Relaxed surfaces of WNb4Se10 (Cmcm)

Miller indices refer to the conventional cell with roughly a = 17.2 Å, b = 6.0 Å, c = 12.7 Å. A slab's termination, or an adsorbate's site, needn't be the most stable one. Unless it was free, the lattice is the bulk crystal's, which may come from another functional.

A (001) slab (8 Nb, 20 Se and 2 W atoms), relaxed in r2SCAN+rVV10:
30
Lattice="5.968 0 0 2.984 8.5558 0 0 0 24.6362" pbc="T T F"
Se 4.043 0 7.394
Se 0.985 1.659 7.459
Se 3.907 3.444 7.465
Se 6.891 5.111 7.465
Se 3.969 6.896 7.459
W 5.945 0 9.121
Nb 3.016 1.606 9.117
Nb 5.903 3.323 9.117
Nb 2.919 5.233 9.117
Nb 6 6.949 9.117
Se 4.038 0 10.828
Se 0.988 1.665 10.764
Se 3.909 3.444 10.754
Se 6.893 5.111 10.754
Se 3.972 6.89 10.764
Se 1.93 0 13.809
Se 4.979 1.665 13.872
Se 2.059 3.444 13.883
Se 5.043 5.111 13.883
Se 7.963 6.89 13.872
W 0.023 0 15.515
Nb 2.952 1.606 15.52
Nb 6.033 3.323 15.52
Nb 3.049 5.233 15.52
Nb 5.936 6.949 15.52
Se 1.925 0 17.243
Se 4.983 1.659 17.177
Se 2.061 3.444 17.171
Se 5.045 5.111 17.171
Se 7.967 6.896 17.177

A (001) slab with CO added as an adsorbate (1 C, 16 Nb, 1 O, 40 Se and 4 W atoms), relaxed in r2SCAN+rVV10 with the first 30 atoms held:
62
Lattice="2.984 8.5558 0 -11.9359 0 0 0 0 24.6362" pbc="T T F"
Se -7.893 0 6.144
Se -1.925 0 6.144
Se -10.951 1.659 6.209
Se -4.983 1.659 6.209
Se -8.029 3.444 6.215
Se -2.061 3.444 6.215
Se -5.045 5.111 6.215
Se 0.923 5.111 6.215
Se -7.967 6.896 6.209
Se -1.999 6.896 6.209
W -5.991 0 7.871
W -0.023 0 7.871
Nb -8.92 1.606 7.867
Nb -2.952 1.606 7.867
Nb -6.033 3.323 7.867
Nb -0.065 3.323 7.867
Nb -9.016 5.233 7.867
Nb -3.049 5.233 7.867
Nb -5.936 6.949 7.867
Nb 0.032 6.949 7.867
Se -10.947 1.665 9.514
Se -4.979 1.665 9.514
Se -8.027 3.444 9.504
Se -2.059 3.444 9.504
Se -5.043 5.111 9.504
Se 0.925 5.111 9.504
Se -7.963 6.89 9.514
Se -1.996 6.89 9.514
Se -7.898 0 9.578
Se -1.93 0 9.578
Se -6.957 1.661 12.621
Se -0.988 1.661 12.621
Se -9.877 3.442 12.631
Se -3.909 3.441 12.629
Se -6.893 5.106 12.63
Se -0.924 5.105 12.631
Se -3.975 6.888 12.621
Se 1.994 6.889 12.621
Se -7.021 8.553 12.554
Se -1.051 8.553 12.554
Nb -8.987 1.602 14.267
Nb -3.019 1.603 14.269
Nb -5.901 3.317 14.268
Nb 0.065 3.316 14.272
Nb -8.887 5.233 14.267
Nb -2.92 5.232 14.266
Nb -6.007 6.946 14.268
Nb -0.039 6.946 14.268
W -8.924 8.552 14.264
W -2.955 8.551 14.263
Se -6.953 1.655 15.924
Se -0.986 1.655 15.927
Se -9.871 3.441 15.918
Se -3.906 3.442 15.92
Se -6.89 5.106 15.92
Se -0.925 5.107 15.918
Se -3.97 6.894 15.923
Se 1.997 6.894 15.925
Se -7.025 8.553 15.994
Se -1.057 8.553 15.994
C 0.359 3.865 18.963
O 0.858 4.8 19.348

A (001) slab (16 Nb, 40 Se and 4 W atoms), relaxed in HSE06+D4 with the first 30 atoms held:
60
Lattice="2.984 8.5558 0 -11.9359 0 0 0 0 24.6362" pbc="T T F"
Se -7.893 0 6.144
Se -1.925 0 6.144
Se -10.951 1.659 6.209
Se -4.983 1.659 6.209
Se -8.029 3.444 6.215
Se -2.061 3.444 6.215
Se -5.045 5.111 6.215
Se 0.923 5.111 6.215
Se -7.967 6.896 6.209
Se -1.999 6.896 6.209
W -5.991 0 7.871
W -0.023 0 7.871
Nb -8.92 1.606 7.867
Nb -2.952 1.606 7.867
Nb -6.033 3.323 7.867
Nb -0.065 3.323 7.867
Nb -9.016 5.233 7.867
Nb -3.049 5.233 7.867
Nb -5.936 6.949 7.867
Nb 0.032 6.949 7.867
Se -10.947 1.665 9.514
Se -4.979 1.665 9.514
Se -8.027 3.444 9.504
Se -2.059 3.444 9.504
Se -5.043 5.111 9.504
Se 0.925 5.111 9.504
Se -7.963 6.89 9.514
Se -1.996 6.89 9.514
Se -7.898 0 9.578
Se -1.93 0 9.578
Se -10.011 0 12.434
Se -4.043 0 12.434
Se -6.967 1.661 12.508
Se -0.999 1.661 12.508
Se -9.873 3.453 12.528
Se -3.905 3.453 12.528
Se -6.889 5.102 12.528
Se -0.921 5.102 12.528
Se -3.982 6.895 12.509
Se 1.985 6.895 12.509
W -11.918 0 14.137
W -5.95 0 14.137
Nb -9.007 1.587 14.14
Nb -3.039 1.587 14.14
Nb -5.904 3.294 14.138
Nb 0.064 3.294 14.138
Nb -8.887 5.26 14.138
Nb -2.919 5.26 14.138
Nb -6.022 6.968 14.14
Nb -0.054 6.968 14.14
Se -6.962 1.654 15.785
Se -0.994 1.654 15.785
Se -9.87 3.455 15.767
Se -3.902 3.455 15.767
Se -6.886 5.101 15.767
Se -0.918 5.101 15.767
Se -3.977 6.901 15.785
Se 1.99 6.901 15.785
Se -10.017 0 15.862
Se -4.049 0 15.862

A (001) slab with CO added as an adsorbate (1 C, 16 Nb, 1 O, 40 Se and 4 W atoms), relaxed in HSE06+D4 with the first 30 atoms held:
62
Lattice="2.984 8.5558 0 -11.9359 0 0 0 0 24.6362" pbc="T T F"
Se -7.893 0 6.144
Se -1.925 0 6.144
Se -10.951 1.659 6.209
Se -4.983 1.659 6.209
Se -8.029 3.444 6.215
Se -2.061 3.444 6.215
Se -5.045 5.111 6.215
Se 0.923 5.111 6.215
Se -7.967 6.896 6.209
Se -1.999 6.896 6.209
W -5.991 0 7.871
W -0.023 0 7.871
Nb -8.92 1.606 7.867
Nb -2.952 1.606 7.867
Nb -6.033 3.323 7.867
Nb -0.065 3.323 7.867
Nb -9.016 5.233 7.867
Nb -3.049 5.233 7.867
Nb -5.936 6.949 7.867
Nb 0.032 6.949 7.867
Se -10.947 1.665 9.514
Se -4.979 1.665 9.514
Se -8.027 3.444 9.504
Se -2.059 3.444 9.504
Se -5.043 5.111 9.504
Se 0.925 5.111 9.504
Se -7.963 6.89 9.514
Se -1.996 6.89 9.514
Se -7.898 0 9.578
Se -1.93 0 9.578
Se -7.029 8.554 12.428
Se -1.059 8.554 12.428
Se -6.968 1.659 12.502
Se -0.999 1.66 12.502
Se -9.874 3.451 12.524
Se -3.906 3.451 12.523
Se -6.889 5.101 12.523
Se -0.921 5.1 12.524
Se -3.984 6.893 12.502
Se 1.984 6.893 12.503
Nb -9.008 1.584 14.135
Nb -3.039 1.585 14.136
Nb -5.905 3.293 14.134
Nb 0.062 3.291 14.137
Nb -8.889 5.259 14.133
Nb -2.922 5.258 14.132
Nb -6.024 6.967 14.136
Nb -0.055 6.967 14.136
W -8.934 8.555 14.131
W -2.965 8.554 14.13
Se -6.962 1.651 15.779
Se -0.995 1.651 15.781
Se -9.869 3.451 15.759
Se -3.903 3.453 15.762
Se -6.887 5.1 15.762
Se -0.922 5.101 15.76
Se -3.978 6.901 15.778
Se 1.989 6.9 15.779
Se -7.035 8.554 15.857
Se -1.067 8.554 15.857
C 0.333 3.775 18.828
O 0.8 4.69 19.282
